Relaxed structures: CdAl4As4Se

In CdAl4As4Se, one As atom in 16 (site 1 of 4) was replaced by S, Ge or Te. All runs used one cell of 40 atoms, in which the atoms and the lattice relaxed.

CdAl4As4Se (R3m), relaxed in r2SCAN+D3(BJ)-ATM:
{"group": "R3m", "cell": {"a": 4.036, "c": 50.168}, "sites": [["Al", "3a", 0, 0, 0.2016], ["Al", "3a", 0, 0, 0.4055], ["Al", "3a", 0, 0, 0.5998], ["Al", "3a", 0, 0, 0.8035], ["As", "3a", 0, 0, 0.1526], ["As", "3a", 0, 0, 0.5507], ["As", "3a", 0, 0, 0.7544], ["As", "3a", 0, 0, 0.9486], ["Cd", "3a", 0, 0, 0.9998], ["Se", "3a", 0, 0, 0.3578]]}

S substituting for As (site 1 of 4) in CdAl4As4Se (R3m), 1 in 16, relaxed in r2SCAN:
{"group": "R3m", "cell": {"a": 8.095, "c": 50.174}, "sites": [["Al", "3a", 0, 0, 0.1967], ["Al", "3a", 0, 0, 0.4008], ["Al", "3a", 0, 0, 0.5936], ["Al", "3a", 0, 0, 0.7978], ["Al", "9b", 0.0012, 0.5006, 0.5942], ["Al", "9b", 0.0024, 0.5012, 0.4006], ["Al", "9b", 0.167, 0.334, 0.132], ["Al", "9b", 0.167, 0.3341, 0.5295], ["As", "3a", 0, 0, 0.2461], ["As", "3a", 0, 0, 0.4496], ["As", "3a", 0, 0, 0.8469], ["As", "9b", 0.0004, 0.5002, 0.8476], ["As", "9b", 0.0016, 0.5008, 0.0511], ["As", "9b", 0.1671, 0.3342, 0.5788], ["As", "9b", 0.1679, 0.3359, 0.7826], ["Cd", "3a", 0, 0, 0.9997], ["Cd", "9b", 0.168, 0.336, 0.3331], ["S", "3a", 0, 0, 0.0523], ["Se", "3a", 0, 0, 0.6417], ["Se", "9b", 0, 0.5, 0.6426]]}

S substituting for As (site 1 of 4) in CdAl4As4Se (R3m), 1 in 16, relaxed in PBEsol:
{"group": "R3m", "cell": {"a": 8.089, "c": 49.933}, "sites": [["Al", "3a", 0, 0, 0.2026], ["Al", "3a", 0, 0, 0.4063], ["Al", "3a", 0, 0, 0.5995], ["Al", "3a", 0, 0, 0.8031], ["Al", "9b", 0.0007, 0.5003, 0.2013], ["Al", "9b", 0.0011, 0.5006, 0.8038], ["Al", "9b", 0.1675, 0.3349, 0.7388], ["Al", "9b", 0.1676, 0.3351, 0.9331], ["As", "3a", 0, 0, 0.1532], ["As", "3a", 0, 0, 0.5504], ["As", "3a", 0, 0, 0.7535], ["As", "9b", 0.001, 0.5005, 0.7543], ["As", "9b", 0.0031, 0.5016, 0.5509], ["As", "9b", 0.167, 0.3339, 0.4855], ["As", "9b", 0.1676, 0.3351, 0.2825], ["Cd", "3a", 0, 0, 0.0003], ["Cd", "9b", 0.0028, 0.5014, 0.0005], ["S", "3a", 0, 0, 0.9483], ["Se", "3a", 0, 0, 0.3579], ["Se", "9b", 0.1669, 0.3338, 0.6902]]}

S substituting for As (site 1 of 4) in CdAl4As4Se (R3m), 1 in 16, relaxed in r2SCAN+D3(BJ)-ATM:
{"group": "R3m", "cell": {"a": 8.064, "c": 49.993}, "sites": [["Al", "3a", 0, 0, 0.2022], ["Al", "3a", 0, 0, 0.4065], ["Al", "3a", 0, 0, 0.5992], ["Al", "3a", 0, 0, 0.8033], ["Al", "9b", 0.0007, 0.5003, 0.2013], ["Al", "9b", 0.0008, 0.5004, 0.8038], ["Al", "9b", 0.1673, 0.3347, 0.7391], ["Al", "9b", 0.1678, 0.3357, 0.9327], ["As", "3a", 0, 0, 0.1531], ["As", "3a", 0, 0, 0.5504], ["As", "3a", 0, 0, 0.7539], ["As", "9b", 0.0009, 0.5005, 0.7545], ["As", "9b", 0.0026, 0.5013, 0.5508], ["As", "9b", 0.1669, 0.3338, 0.4857], ["As", "9b", 0.1675, 0.3349, 0.2822], ["Cd", "3a", 0, 0, 0.0001], ["Cd", "9b", 0.0028, 0.5014, 0.0002], ["S", "3a", 0, 0, 0.9477], ["Se", "3a", 0, 0, 0.3584], ["Se", "9b", 0.1668, 0.3336, 0.6907]]}

S substituting for As (site 1 of 4) in CdAl4As4Se (R3m), 1 in 16, relaxed in HSE06:
{"group": "R3m", "cell": {"a": 8.1, "c": 50.269}, "sites": [["Al", "3a", 0, 0, 0.2022], ["Al", "3a", 0, 0, 0.406], ["Al", "3a", 0, 0, 0.5994], ["Al", "3a", 0, 0, 0.8033], ["Al", "9b", 0.0008, 0.5004, 0.2013], ["Al", "9b", 0.0011, 0.5005, 0.8037], ["Al", "9b", 0.167, 0.3339, 0.739], ["Al", "9b", 0.1677, 0.3353, 0.9328], ["As", "3a", 0, 0, 0.153], ["As", "3a", 0, 0, 0.5506], ["As", "3a", 0, 0, 0.7541], ["As", "9b", 0.0005, 0.5003, 0.7544], ["As", "9b", 0.0019, 0.501, 0.5508], ["As", "9b", 0.1668, 0.3336, 0.4857], ["As", "9b", 0.1672, 0.3344, 0.2822], ["Cd", "3a", 0, 0, 0.0002], ["Cd", "9b", 0.0019, 0.5009, 0.0003], ["S", "3a", 0, 0, 0.9477], ["Se", "3a", 0, 0, 0.3581], ["Se", "9b", 0.1668, 0.3336, 0.6908]]}

Ge substituting for As (site 1 of 4) in CdAl4As4Se (R3m), 1 in 16, spin-polarized, relaxed in r2SCAN:
{"group": "R3m", "cell": {"a": 8.092, "c": 50.613}, "sites": [["Al", "3a", 0, 0, 0.1963], ["Al", "3a", 0, 0, 0.4004], ["Al", "3a", 0, 0, 0.5947], ["Al", "3a", 0, 0, 0.7994], ["Al", "9b", 0.0008, 0.5004, 0.1968], ["Al", "9b", 0.0013, 0.5007, 0.401], ["Al", "9b", 0.1669, 0.3339, 0.1319], ["Al", "9b", 0.1672, 0.3345, 0.9276], ["As", "3a", 0, 0, 0.245], ["As", "3a", 0, 0, 0.4492], ["As", "3a", 0, 0, 0.848], ["As", "9b", 0.0006, 0.5003, 0.2456], ["As", "9b", 0.0008, 0.5004, 0.051], ["As", "9b", 0.0016, 0.5008, 0.4497], ["As", "9b", 0.1669, 0.3338, 0.1807], ["Cd", "3a", 0, 0, 0.9999], ["Cd", "9b", 0.0017, 0.5008, 0.9998], ["Ge", "3a", 0, 0, 0.0501], ["Se", "3a", 0, 0, 0.6422], ["Se", "9b", 0.1669, 0.3338, 0.9749]]}

Ge substituting for As (site 1 of 4) in CdAl4As4Se (R3m), 1 in 16, spin-polarized, relaxed in PBEsol:
{"group": "R3m", "cell": {"a": 8.08, "c": 50.439}, "sites": [["Al", "3a", 0, 0, 0.2006], ["Al", "3a", 0, 0, 0.405], ["Al", "3a", 0, 0, 0.5999], ["Al", "3a", 0, 0, 0.8037], ["Al", "9b", 0.0005, 0.5003, 0.2015], ["Al", "9b", 0.0013, 0.5006, 0.4055], ["Al", "9b", 0.167, 0.334, 0.9326], ["Al", "9b", 0.1671, 0.3343, 0.1364], ["As", "3a", 0, 0, 0.1518], ["As", "3a", 0, 0, 0.551], ["As", "3a", 0, 0, 0.7549], ["As", "9b", 0.0006, 0.5003, 0.1526], ["As", "9b", 0.1669, 0.3337, 0.2827], ["As", "9b", 0.167, 0.334, 0.0875], ["As", "9b", 0.1676, 0.3352, 0.8838], ["Cd", "3a", 0, 0, 0.0002], ["Cd", "9b", 0.1676, 0.3353, 0.3338], ["Ge", "3a", 0, 0, 0.9501], ["Se", "3a", 0, 0, 0.3572], ["Se", "9b", 0.0002, 0.5001, 0.358]]}

Ge substituting for As (site 1 of 4) in CdAl4As4Se (R3m), 1 in 16, spin-polarized, relaxed in r2SCAN+D3(BJ)-ATM:
{"group": "R3m", "cell": {"a": 8.06, "c": 50.446}, "sites": [["Al", "3a", 0, 0, 0.2006], ["Al", "3a", 0, 0, 0.4053], ["Al", "3a", 0, 0, 0.5996], ["Al", "3a", 0, 0, 0.8037], ["Al", "9b", 0.0005, 0.5003, 0.2014], ["Al", "9b", 0.0011, 0.5006, 0.4058], ["Al", "9b", 0.1671, 0.3341, 0.1365], ["Al", "9b", 0.1673, 0.3345, 0.9323], ["As", "3a", 0, 0, 0.152], ["As", "3a", 0, 0, 0.5508], ["As", "3a", 0, 0, 0.755], ["As", "9b", 0.0005, 0.5003, 0.1527], ["As", "9b", 0.167, 0.3339, 0.0878], ["As", "9b", 0.167, 0.3341, 0.2823], ["As", "9b", 0.1675, 0.335, 0.8836], ["Cd", "3a", 0, 0, 0], ["Cd", "9b", 0.1675, 0.3351, 0.3335], ["Ge", "3a", 0, 0, 0.9499], ["Se", "3a", 0, 0, 0.3578], ["Se", "9b", 0.0004, 0.5002, 0.3585]]}

Te substituting for As (site 1 of 4) in CdAl4As4Se (R3m), 1 in 16, relaxed in r2SCAN:
{"group": "R3m", "cell": {"a": 8.15, "c": 50.395}, "sites": [["Al", "3a", 0, 0, 0.1961], ["Al", "3a", 0, 0, 0.4013], ["Al", "3a", 0, 0, 0.5937], ["Al", "3a", 0, 0, 0.7995], ["Al", "9b", 0.0001, 0.5001, 0.1965], ["Al", "9b", 0.0255, 0.5127, 0.4022], ["Al", "9b", 0.1673, 0.3346, 0.9267], ["Al", "9b", 0.1675, 0.335, 0.1324], ["As", "3a", 0, 0, 0.245], ["As", "3a", 0, 0, 0.4499], ["As", "3a", 0, 0, 0.8482], ["As", "9b", 0.0001, 0.5, 0.2456], ["As", "9b", 0.0001, 0.5001, 0.4504], ["As", "9b", 0.0028, 0.5014, 0.0513], ["As", "9b", 0.1668, 0.3337, 0.1811], ["Cd", "3a", 0, 0, 0.9935], ["Cd", "9b", 0.1689, 0.3377, 0.3332], ["Se", "3a", 0, 0, 0.6419], ["Se", "9b", 0.1714, 0.3427, 0.9749], ["Te", "3a", 0, 0, 0.0499]]}

Te substituting for As (site 1 of 4) in CdAl4As4Se (R3m), 1 in 16, relaxed in PBEsol:
{"group": "R3m", "cell": {"a": 8.142, "c": 50.199}, "sites": [["Al", "3a", 0, 0, 0.2006], ["Al", "3a", 0, 0, 0.4061], ["Al", "3a", 0, 0, 0.5989], ["Al", "3a", 0, 0, 0.8038], ["Al", "9b", 0.0013, 0.5006, 0.4063], ["Al", "9b", 0.0017, 0.5008, 0.2011], ["Al", "9b", 0.1667, 0.3333, 0.1368], ["Al", "9b", 0.1793, 0.3586, 0.9315], ["As", "3a", 0, 0, 0.1518], ["As", "3a", 0, 0, 0.5502], ["As", "3a", 0, 0, 0.7547], ["As", "9b", 0.0001, 0.5, 0.7542], ["As", "9b", 0.0004, 0.5002, 0.1521], ["As", "9b", 0.1667, 0.3334, 0.883], ["As", "9b", 0.1684, 0.3367, 0.2824], ["Cd", "3a", 0, 0, 0.0066], ["Cd", "9b", 0.0046, 0.5023, 0.0004], ["Se", "3a", 0, 0, 0.3577], ["Se", "9b", 0.0095, 0.5047, 0.3579], ["Te", "3a", 0, 0, 0.9504]]}

Te substituting for As (site 1 of 4) in CdAl4As4Se (R3m), 1 in 16, relaxed in r2SCAN+D3(BJ)-ATM:
{"group": "R3m", "cell": {"a": 8.118, "c": 50.198}, "sites": [["Al", "3a", 0, 0, 0.2005], ["Al", "3a", 0, 0, 0.4064], ["Al", "3a", 0, 0, 0.5987], ["Al", "3a", 0, 0, 0.8039], ["Al", "9b", 0.0011, 0.5006, 0.4066], ["Al", "9b", 0.0016, 0.5008, 0.201], ["Al", "9b", 0.1668, 0.3336, 0.1369], ["Al", "9b", 0.1794, 0.3589, 0.9312], ["As", "3a", 0, 0, 0.1518], ["As", "3a", 0, 0, 0.5501], ["As", "3a", 0, 0, 0.755], ["As", "9b", 0, 0.5, 0.7544], ["As", "9b", 0.0004, 0.5002, 0.1522], ["As", "9b", 0.1667, 0.3334, 0.8829], ["As", "9b", 0.1682, 0.3363, 0.282], ["Cd", "3a", 0, 0, 0.0065], ["Cd", "9b", 0.0045, 0.5023, 0.0001], ["Se", "3a", 0, 0, 0.3582], ["Se", "9b", 0.0096, 0.5048, 0.3584], ["Te", "3a", 0, 0, 0.9501]]}

Te substituting for As (site 1 of 4) in CdAl4As4Se (R3m), 1 in 16, relaxed in HSE06:
{"group": "R3m", "cell": {"a": 8.154, "c": 50.452}, "sites": [["Al", "3a", 0, 0, 0.2008], ["Al", "3a", 0, 0, 0.4061], ["Al", "3a", 0, 0, 0.5987], ["Al", "3a", 0, 0, 0.804], ["Al", "9b", 0.0009, 0.5005, 0.201], ["Al", "9b", 0.0013, 0.5006, 0.4065], ["Al", "9b", 0.1667, 0.3335, 0.1368], ["Al", "9b", 0.1802, 0.3604, 0.9311], ["As", "3a", 0, 0, 0.152], ["As", "3a", 0, 0, 0.5501], ["As", "3a", 0, 0, 0.755], ["As", "9b", 0.0006, 0.5003, 0.1522], ["As", "9b", 0.1667, 0.3334, 0.8829], ["As", "9b", 0.1668, 0.3336, 0.0877], ["As", "9b", 0.1683, 0.3366, 0.2822], ["Cd", "3a", 0, 0, 0.006], ["Cd", "9b", 0.0032, 0.5016, 0.0003], ["Se", "3a", 0, 0, 0.358], ["Se", "9b", 0.0082, 0.5041, 0.3584], ["Te", "3a", 0, 0, 0.9497]]}
